Relaxed structures from a DFT study of P on Cu's site at the 1/2⟨110⟩ 60° dislocation in Cu (Fm-3m)

They can include metastable forms and reference structures, such as a clean host or a free molecule. Learned potentials proposed many of the starting structures, and made any amorphous part.

The defect in the dipole's cell (Cu629P), relaxed in PBEsol with the first 420 atoms held:
630
Lattice="38.3183 0 -0.6299 1.134 24.7042 0.6525 0 0 7.559" pbc="T T T"
Cu 37.302 9.267 -0.253
Cu 19.851 2.97 -0.183
Cu 34.447 11.239 -0.177
Cu 31.819 0.883 -0.057
Cu 24.316 2.868 -0.147
Cu 28.772 2.868 -0.083
Cu 25.798 4.902 -0.086
Cu 21.376 4.965 -0.121
Cu 16.905 5.121 -0.135
Cu 22.924 6.986 -0.073
Cu 27.272 6.958 -0.053
Cu 31.613 7.018 -0.056
Cu 18.603 7.118 -0.092
Cu 35.933 7.139 -0.117
Cu 33.022 9.123 -0.106
Cu 36.321 1.027 0.007
Cu 33.232 2.956 -0.027
Cu 37.722 3.107 0.033
Cu 30.205 4.933 -0.049
Cu 34.618 5.036 -0.019
Cu 1.882 7.311 0.271
Cu 34.638 21.572 0.59
Cu 36.044 23.65 0.636
Cu 2.519 1.179 0.718
Cu 0.779 5.183 0.729
Cu 37.773 19.651 0.664
Cu 39.147 21.733 0.676
Cu 3.948 3.23 0.837
Cu 36.519 17.538 0.844
Cu 7.054 1.239 0.867
Cu 38.01 13.446 0.908
Cu 16.083 1.089 0.986
Cu 11.574 1.232 0.953
Cu 8.514 3.272 1.002
Cu 5.376 5.264 1.049
Cu 36.582 11.314 0.997
Cu 35.155 15.408 1.004
Cu 22.087 2.905 1.091
Cu 26.544 2.857 1.143
Cu 17.604 3.058 1.067
Cu 13.071 3.241 1.051
Cu 19.151 5.034 1.129
Cu 14.624 5.216 1.125
Cu 9.965 5.306 1.124
Cu 38.073 7.225 1.056
Cu 35.164 9.186 1.094
Cu 33.741 13.292 1.095
Cu 29.57 0.842 1.157
Cu 34.068 0.947 1.237
Cu 31.001 2.902 1.207
Cu 23.59 4.921 1.154
Cu 28.002 4.907 1.194
Cu 32.408 4.977 1.225
Cu 20.756 7.04 1.176
Cu 25.098 6.959 1.198
Cu 29.444 6.98 1.209
Cu 33.777 7.071 1.185
Cu 16.478 7.215 1.163
Cu 8.213 7.37 1.197
Cu 12.332 7.409 1.169
Cu 30.876 9.075 1.191
Cu 13.807 9.441 1.219
Cu 9.595 9.493 1.25
Cu 32.311 11.181 1.15
Cu 35.471 3.026 1.258
Cu 36.843 5.107 1.274
Cu 5.38 9.435 1.33
Cu 6.79 11.538 1.327
Cu 15.279 11.455 1.26
Cu 11.032 11.574 1.276
Cu 8.23 13.638 1.325
Cu 12.496 13.624 1.302
Cu 9.696 15.72 1.333
Cu 6.839 17.767 1.347
Cu 3.883 19.775 1.335
Cu 2.234 23.81 1.326
Cu 4.005 7.338 1.35
Cu 2.533 11.462 1.442
Cu 3.964 13.57 1.393
Cu 1.111 15.571 1.445
Cu 5.401 15.675 1.358
Cu 2.503 17.683 1.365
Cu 11.186 17.778 1.36
Cu 8.288 19.837 1.367
Cu 12.703 19.811 1.406
Cu 5.296 21.849 1.355
Cu 9.753 21.882 1.421
Cu 6.732 23.905 1.412
Cu 1.119 9.351 1.524
Cu 14.21 21.822 1.469
Cu 15.713 23.815 1.548
Cu 11.227 23.913 1.505
Cu 0.26 1.11 1.93
Cu 35.528 19.575 1.856
Cu 36.899 21.653 1.904
Cu 33.785 23.576 1.852
Cu 38.3 23.733 1.927
Cu 1.669 3.186 1.986
Cu 38.663 17.619 2.031
Cu 4.785 1.219 2.052
Cu 9.318 1.248 2.18
Cu 13.827 1.177 2.232
Cu 6.231 3.251 2.2
Cu 3.078 5.236 2.17
Cu 38.716 11.397 2.162
Cu 37.29 15.494 2.156
Cu 34.39 17.446 2.242
Cu 19.851 2.97 2.336
Cu 15.343 3.156 2.32
Cu 10.794 3.279 2.294
Cu 37.302 9.267 2.267
Cu 34.447 11.239 2.343
Cu 35.876 13.363 2.262
Cu 24.316 2.868 2.373
Cu 28.772 2.868 2.437
Cu 25.798 4.902 2.434
Cu 21.376 4.965 2.399
Cu 16.905 5.121 2.384
Cu 7.662 5.286 2.365
Cu 12.299 5.29 2.387
Cu 22.924 6.986 2.447
Cu 18.603 7.118 2.427
Cu 35.933 7.139 2.403
Cu 14.389 7.326 2.424
Cu 10.282 7.41 2.438
Cu 33.022 9.123 2.414
Cu 31.819 0.883 2.463
Cu 36.321 1.027 2.526
Cu 33.232 2.956 2.492
Cu 30.205 4.933 2.47
Cu 34.618 5.036 2.501
Cu 27.272 6.958 2.466
Cu 31.613 7.018 2.463
Cu 6.117 7.343 2.503
Cu 15.915 9.339 2.473
Cu 7.49 9.461 2.54
Cu 11.7 9.499 2.49
Cu 13.156 11.537 2.525
Cu 37.722 3.107 2.552
Cu 4.665 11.505 2.634
Cu 8.911 11.566 2.556
Cu 6.098 13.609 2.611
Cu 10.362 13.648 2.569
Cu 7.548 15.706 2.6
Cu 11.843 15.705 2.593
Cu 4.669 17.732 2.61
Cu 13.359 17.744 2.632
Cu 9.011 17.784 2.611
Cu 1.675 19.72 2.579
Cu 6.086 19.815 2.609
Cu 10.493 19.836 2.647
Cu 3.066 21.799 2.589
Cu 7.524 21.876 2.647
Cu 4.482 23.87 2.623
Cu 3.256 9.406 2.669
Cu 1.828 13.517 2.715
Cu 3.254 15.63 2.651
Cu 11.98 21.866 2.709
Cu 8.982 23.918 2.724
Cu 1.882 7.311 2.79
Cu 13.468 23.881 2.791
Cu 34.638 21.572 3.11
Cu 2.519 1.179 3.238
Cu 0.779 5.183 3.249
Cu 37.773 19.651 3.183
Cu 39.147 21.733 3.195
Cu 36.044 23.65 3.156
Cu 7.054 1.239 3.387
Cu 3.948 3.23 3.357
Cu 38.01 13.446 3.427
Cu 36.519 17.538 3.364
Cu 16.083 1.089 3.505
Cu 11.574 1.232 3.472
Cu 8.514 3.272 3.521
Cu 36.582 11.314 3.517
Cu 35.155 15.408 3.524
Cu 22.087 2.905 3.61
Cu 17.604 3.058 3.587
Cu 13.071 3.241 3.571
Cu 19.151 5.034 3.649
Cu 14.624 5.216 3.644
Cu 5.376 5.264 3.569
Cu 9.965 5.306 3.644
Cu 38.073 7.225 3.576
Cu 35.164 9.186 3.614
Cu 33.741 13.292 3.615
Cu 29.57 0.842 3.676
Cu 26.544 2.857 3.662
Cu 31.001 2.902 3.727
Cu 23.59 4.921 3.674
Cu 28.002 4.907 3.713
Cu 32.408 4.977 3.744
Cu 20.756 7.04 3.696
Cu 25.098 6.959 3.718
Cu 29.444 6.98 3.729
Cu 33.777 7.071 3.705
Cu 16.478 7.215 3.683
Cu 8.213 7.37 3.717
Cu 12.332 7.409 3.689
Cu 30.876 9.075 3.711
Cu 13.807 9.441 3.739
Cu 32.311 11.181 3.669
Cu 34.068 0.947 3.757
Cu 35.471 3.026 3.777
Cu 36.843 5.107 3.793
Cu 5.38 9.435 3.849
Cu 9.595 9.493 3.769
Cu 6.79 11.538 3.847
Cu 15.279 11.455 3.779
Cu 11.032 11.574 3.796
Cu 8.23 13.638 3.844
Cu 12.496 13.624 3.822
Cu 2.234 23.81 3.846
Cu 4.005 7.338 3.87
Cu 3.964 13.57 3.913
Cu 5.401 15.675 3.878
Cu 9.696 15.72 3.853
Cu 2.503 17.683 3.885
Cu 6.839 17.767 3.866
Cu 11.186 17.778 3.88
Cu 3.883 19.775 3.854
Cu 8.288 19.837 3.887
Cu 12.703 19.811 3.925
Cu 5.296 21.849 3.875
Cu 9.753 21.882 3.941
Cu 6.732 23.905 3.932
Cu 1.119 9.351 4.043
Cu 2.533 11.462 3.961
Cu 1.111 15.571 3.965
Cu 14.21 21.822 3.989
Cu 11.227 23.913 4.024
Cu 15.713 23.815 4.068
Cu 0.26 1.11 4.449
Cu 35.528 19.575 4.376
Cu 36.899 21.653 4.424
Cu 33.785 23.576 4.372
Cu 38.3 23.733 4.447
Cu 1.669 3.186 4.505
Cu 38.663 17.619 4.55
Cu 4.785 1.219 4.571
Cu 9.318 1.248 4.7
Cu 6.231 3.251 4.719
Cu 3.078 5.236 4.69
Cu 38.716 11.397 4.681
Cu 37.29 15.494 4.676
Cu 13.827 1.177 4.751
Cu 15.343 3.156 4.84
Cu 10.794 3.279 4.814
Cu 37.302 9.267 4.786
Cu 35.876 13.363 4.781
Cu 34.39 17.446 4.762
Cu 24.316 2.868 4.892
Cu 19.851 2.97 4.856
Cu 21.376 4.965 4.919
Cu 16.905 5.121 4.904
Cu 7.662 5.286 4.885
Cu 12.299 5.29 4.907
Cu 18.603 7.118 4.947
Cu 35.933 7.139 4.922
Cu 14.389 7.326 4.943
Cu 33.022 9.123 4.934
Cu 34.447 11.239 4.862
Cu 31.819 0.883 4.982
Cu 36.321 1.027 5.046
Cu 28.772 2.868 4.956
Cu 33.232 2.956 5.012
Cu 25.798 4.902 4.953
Cu 30.205 4.933 4.99
Cu 34.618 5.036 5.02
Cu 22.924 6.986 4.966
Cu 27.272 6.958 4.986
Cu 31.613 7.018 4.983
Cu 6.117 7.343 5.022
Cu 10.282 7.41 4.958
Cu 15.915 9.339 4.992
Cu 11.7 9.499 5.01
Cu 13.156 11.537 5.045
Cu 37.722 3.107 5.072
Cu 7.49 9.461 5.06
Cu 8.911 11.566 5.076
Cu 6.098 13.609 5.131
Cu 10.362 13.648 5.089
Cu 7.548 15.706 5.12
Cu 11.843 15.705 5.113
Cu 4.669 17.732 5.129
Cu 9.011 17.784 5.13
Cu 1.675 19.72 5.099
Cu 6.086 19.815 5.129
Cu 3.066 21.799 5.109
Cu 4.482 23.87 5.142
Cu 3.256 9.406 5.188
Cu 4.665 11.505 5.153
Cu 1.828 13.517 5.234
Cu 3.254 15.63 5.17
Cu 13.359 17.744 5.151
Cu 10.493 19.836 5.167
Cu 7.524 21.876 5.167
Cu 11.98 21.866 5.229
Cu 8.982 23.918 5.244
Cu 1.882 7.311 5.31
Cu 13.468 23.881 5.311
Cu 34.638 21.571 5.63
Cu 37.773 19.651 5.703
Cu 39.147 21.733 5.715
Cu 36.044 23.65 5.675
Cu 2.519 1.179 5.758
Cu 0.779 5.183 5.768
Cu 7.054 1.239 5.907
Cu 3.948 3.23 5.877
Cu 38.01 13.446 5.947
Cu 36.519 17.538 5.883
Cu 16.083 1.089 6.025
Cu 11.574 1.232 5.992
Cu 8.514 3.272 6.041
Cu 36.582 11.314 6.036
Cu 35.155 15.408 6.043
Cu 22.087 2.905 6.13
Cu 17.604 3.058 6.107
Cu 13.071 3.241 6.09
Cu 5.376 5.264 6.088
Cu 38.073 7.225 6.096
Cu 35.164 9.186 6.133
Cu 33.741 13.292 6.134
Cu 29.57 0.842 6.196
Cu 26.544 2.857 6.182
Cu 31.001 2.902 6.247
Cu 23.59 4.921 6.194
Cu 28.002 4.907 6.233
Cu 19.151 5.034 6.168
Cu 14.624 5.216 6.164
Cu 9.965 5.306 6.164
Cu 20.756 7.04 6.215
Cu 25.098 6.959 6.237
Cu 29.444 6.98 6.249
Cu 33.777 7.071 6.224
Cu 16.478 7.215 6.202
Cu 8.213 7.37 6.236
Cu 12.332 7.409 6.209
Cu 30.876 9.075 6.231
Cu 32.311 11.181 6.189
Cu 34.068 0.947 6.277
Cu 35.471 3.026 6.297
Cu 32.408 4.977 6.264
Cu 36.843 5.107 6.313
Cu 13.807 9.441 6.258
Cu 9.595 9.493 6.289
Cu 15.279 11.455 6.299
Cu 11.032 11.574 6.316
Cu 12.496 13.624 6.342
Cu 4.005 7.338 6.389
Cu 5.38 9.435 6.369
Cu 6.79 11.538 6.367
Cu 3.964 13.57 6.433
Cu 8.23 13.638 6.364
Cu 5.401 15.675 6.397
Cu 9.696 15.72 6.373
Cu 2.503 17.683 6.404
Cu 6.839 17.767 6.386
Cu 11.186 17.778 6.4
Cu 3.883 19.775 6.374
Cu 8.288 19.837 6.406
Cu 12.703 19.811 6.445
Cu 5.296 21.849 6.395
Cu 2.234 23.81 6.365
Cu 2.533 11.462 6.481
Cu 1.111 15.571 6.484
Cu 14.21 21.822 6.509
Cu 9.753 21.882 6.461
Cu 6.732 23.905 6.452
Cu 11.227 23.913 6.544
Cu 1.119 9.351 6.563
Cu 15.713 23.815 6.588
Cu 35.528 19.575 6.895
Cu 36.899 21.653 6.944
Cu 33.785 23.576 6.892
Cu 0.26 1.11 6.969
Cu 1.669 3.186 7.025
Cu 38.3 23.733 6.966
Cu 4.785 1.219 7.091
Cu 38.663 17.619 7.07
Cu 9.318 1.248 7.22
Cu 6.231 3.251 7.239
Cu 3.078 5.236 7.209
Cu 38.716 11.397 7.201
Cu 37.29 15.494 7.196
Cu 13.827 1.177 7.271
Cu 10.794 3.279 7.334
Cu 35.876 13.363 7.301
Cu 34.39 17.446 7.281
Cu 15.343 3.156 7.359
Cu 7.662 5.286 7.405
Cu 12.299 5.29 7.426
Cu 6.117 7.343 7.542
Cu 14.389 7.326 7.463
Cu 10.282 7.41 7.478
Cu 15.915 9.339 7.512
Cu 11.7 9.499 7.53
Cu 7.49 9.461 7.58
Cu 13.156 11.537 7.565
Cu 8.911 11.566 7.595
Cu 10.362 13.648 7.61
Cu 7.548 15.706 7.64
Cu 11.843 15.705 7.633
Cu 4.669 17.732 7.649
Cu 1.675 19.72 7.619
Cu 6.086 19.815 7.648
Cu 3.066 21.799 7.628
Cu 3.256 9.406 7.708
Cu 4.665 11.505 7.673
Cu 6.098 13.609 7.651
Cu 3.254 15.63 7.69
Cu 13.359 17.744 7.671
Cu 9.011 17.784 7.651
Cu 10.493 19.836 7.686
Cu 7.524 21.876 7.688
Cu 11.98 21.866 7.75
Cu 4.482 23.87 7.662
Cu 1.828 13.517 7.754
Cu 8.982 23.918 7.763
Cu 13.468 23.881 7.83
Cu 18.34 0.993 -0.262
Cu 22.832 0.847 -0.229
Cu 27.318 0.823 -0.156
Cu 30.176 11.14 -0.064
Cu 31.608 13.244 -0.092
Cu 24.434 9.026 -0.038
Cu 28.729 9.041 -0.048
Cu 20.153 9.138 -0.045
Cu 25.912 11.09 -0.018
Cu 21.646 11.163 -0.006
Cu 23.117 13.192 0.026
Cu 27.363 13.179 -0.007
Cu 28.782 15.289 0.006
Cu 30.149 17.4 0.034
Cu 24.568 15.241 0.053
Cu 21.898 17.4 0.118
Cu 25.938 17.358 0.1
Cu 24.027 19.406 0.162
Cu 28.664 19.464 0.206
Cu 20.956 21.571 0.244
Cu 25.511 21.446 0.267
Cu 22.478 23.542 0.331
Cu 33.241 19.514 0.438
Cu 30.085 21.497 0.383
Cu 26.984 23.49 0.387
Cu 31.524 23.53 0.526
Cu 20.591 0.902 1.014
Cu 25.073 0.822 1.059
Cu 26.583 9.022 1.221
Cu 22.289 9.068 1.219
Cu 18.027 9.23 1.212
Cu 23.779 11.105 1.248
Cu 28.044 11.109 1.225
Cu 29.482 13.212 1.219
Cu 30.891 15.313 1.211
Cu 32.263 17.403 1.167
Cu 19.518 11.245 1.256
Cu 25.241 13.169 1.27
Cu 20.99 13.258 1.296
Cu 16.752 13.471 1.3
Cu 22.45 15.261 1.344
Cu 26.671 15.261 1.292
Cu 18.242 15.487 1.342
Cu 13.987 15.66 1.338
Cu 28.031 17.384 1.342
Cu 23.916 17.304 1.407
Cu 19.804 17.502 1.383
Cu 15.528 17.684 1.384
Cu 26.369 19.44 1.441
Cu 21.684 19.505 1.431
Cu 17.143 19.687 1.429
Cu 30.941 19.481 1.536
Cu 23.24 21.47 1.507
Cu 18.695 21.663 1.492
Cu 27.8 21.475 1.571
Cu 24.729 23.495 1.61
Cu 20.219 23.632 1.575
Cu 29.253 23.507 1.709
Cu 32.364 21.517 1.751
Cu 22.832 0.844 2.29
Cu 18.339 0.994 2.257
Cu 27.319 0.823 2.363
Cu 31.608 13.244 2.427
Cu 33.02 15.344 2.381
Cu 24.434 9.029 2.482
Cu 28.73 9.04 2.472
Cu 20.152 9.136 2.475
Cu 25.911 11.095 2.5
Cu 30.176 11.14 2.455
Cu 21.645 11.157 2.515
Cu 17.398 11.351 2.517
Cu 23.118 13.176 2.547
Cu 27.36 13.184 2.511
Cu 28.773 15.292 2.523
Cu 18.87 13.364 2.558
Cu 14.627 13.562 2.56
Cu 24.571 15.224 2.578
Cu 20.344 15.377 2.601
Cu 16.123 15.584 2.602
Cu 25.971 17.34 2.636
Cu 30.137 17.401 2.554
Cu 17.685 17.602 2.65
Cu 21.863 17.388 2.65
Cu 24.035 19.432 2.692
Cu 28.658 19.461 2.724
Cu 19.393 19.598 2.691
Cu 14.917 19.76 2.68
Cu 16.447 21.751 2.743
Cu 25.518 21.457 2.789
Cu 20.961 21.562 2.757
Cu 17.963 23.727 2.821
Cu 30.082 21.495 2.902
Cu 22.48 23.534 2.853
Cu 26.986 23.492 2.906
Cu 33.241 19.514 2.958
Cu 31.523 23.529 3.046
Cu 20.591 0.904 3.532
Cu 25.072 0.821 3.579
Cu 26.582 9.022 3.74
Cu 22.288 9.067 3.739
Cu 18.027 9.23 3.731
Cu 28.044 11.108 3.743
Cu 29.482 13.211 3.737
Cu 30.892 15.312 3.727
Cu 32.262 17.403 3.682
Cu 23.779 11.103 3.773
Cu 19.517 11.245 3.776
Cu 25.242 13.16 3.795
Cu 20.989 13.259 3.813
Cu 16.752 13.471 3.819
Cu 22.451 15.263 3.839
Cu 26.672 15.258 3.821
Cu 18.243 15.489 3.866
Cu 13.987 15.659 3.858
Cu 23.916 17.3 3.884
Cu 28.032 17.384 3.882
Cu 19.805 17.505 3.922
Cu 15.528 17.683 3.901
Cu 21.677 19.506 3.95
Cu 17.144 19.687 3.948
Cu 26.369 19.44 3.956
Cu 23.242 21.46 4.037
Cu 18.695 21.663 4.01
Cu 30.942 19.482 4.055
Cu 27.798 21.475 4.09
Cu 24.728 23.493 4.132
Cu 20.219 23.633 4.092
Cu 29.252 23.506 4.228
Cu 32.365 21.517 4.271
Cu 22.833 0.847 4.81
Cu 18.339 0.993 4.777
Cu 27.316 0.822 4.883
Cu 31.608 13.244 4.947
Cu 33.018 15.345 4.901
Cu 24.435 9.026 5.002
Cu 28.73 9.04 4.991
Cu 20.151 9.137 4.995
Cu 25.913 11.088 5.022
Cu 30.176 11.14 4.975
Cu 21.645 11.161 5.035
Cu 17.398 11.352 5.037
Cu 27.363 13.178 5.029
Cu 28.783 15.288 5.041
Cu 23.116 13.188 5.067
Cu 18.872 13.367 5.078
Cu 14.627 13.561 5.08
Cu 24.573 15.221 5.094
Cu 20.356 15.383 5.12
Cu 16.122 15.584 5.122
Cu 30.149 17.4 5.072
Cu 21.899 17.405 5.184
Cu 25.938 17.352 5.172
Cu 17.675 17.601 5.17
Cu 24.024 19.389 5.228
Cu 28.667 19.464 5.241
Cu 19.387 19.601 5.21
Cu 14.917 19.76 5.199
Cu 25.504 21.442 5.309
Cu 20.956 21.574 5.271
Cu 16.447 21.752 5.262
Cu 17.963 23.727 5.341
Cu 30.087 21.498 5.421
Cu 22.48 23.542 5.371
Cu 26.979 23.488 5.426
Cu 33.241 19.514 5.478
Cu 31.525 23.53 5.565
Cu 25.073 0.822 6.098
Cu 20.59 0.906 6.052
Cu 30.892 15.312 6.249
Cu 32.265 17.403 6.205
Cu 26.583 9.02 6.26
Cu 22.288 9.067 6.259
Cu 18.028 9.232 6.251
Cu 23.779 11.103 6.291
Cu 28.044 11.107 6.264
Cu 19.52 11.25 6.295
Cu 25.243 13.16 6.314
Cu 29.482 13.211 6.257
Cu 20.994 13.271 6.335
Cu 16.752 13.471 6.339
Cu 26.691 15.245 6.333
Cu 22.463 15.283 6.37
Cu 18.243 15.487 6.383
Cu 13.987 15.659 6.377
P 23.916 17.297 6.425
Cu 28.043 17.383 6.391
Cu 19.797 17.504 6.432
Cu 15.524 17.683 6.421
Cu 21.631 19.538 6.474
Cu 26.414 19.466 6.478
Cu 17.143 19.687 6.468
Cu 18.695 21.663 6.531
Cu 30.941 19.481 6.575
Cu 23.234 21.468 6.55
Cu 27.813 21.489 6.61
Cu 20.22 23.632 6.613
Cu 24.728 23.495 6.65
Cu 29.257 23.511 6.748
Cu 32.364 21.517 6.79
Cu 33.019 15.345 7.421
Cu 17.398 11.351 7.556
Cu 18.872 13.365 7.597
Cu 14.627 13.561 7.6
Cu 20.356 15.379 7.64
Cu 16.121 15.584 7.641
Cu 17.674 17.601 7.688
Cu 19.386 19.601 7.735
Cu 14.917 19.76 7.719
Cu 16.447 21.752 7.782
Cu 17.964 23.727 7.861
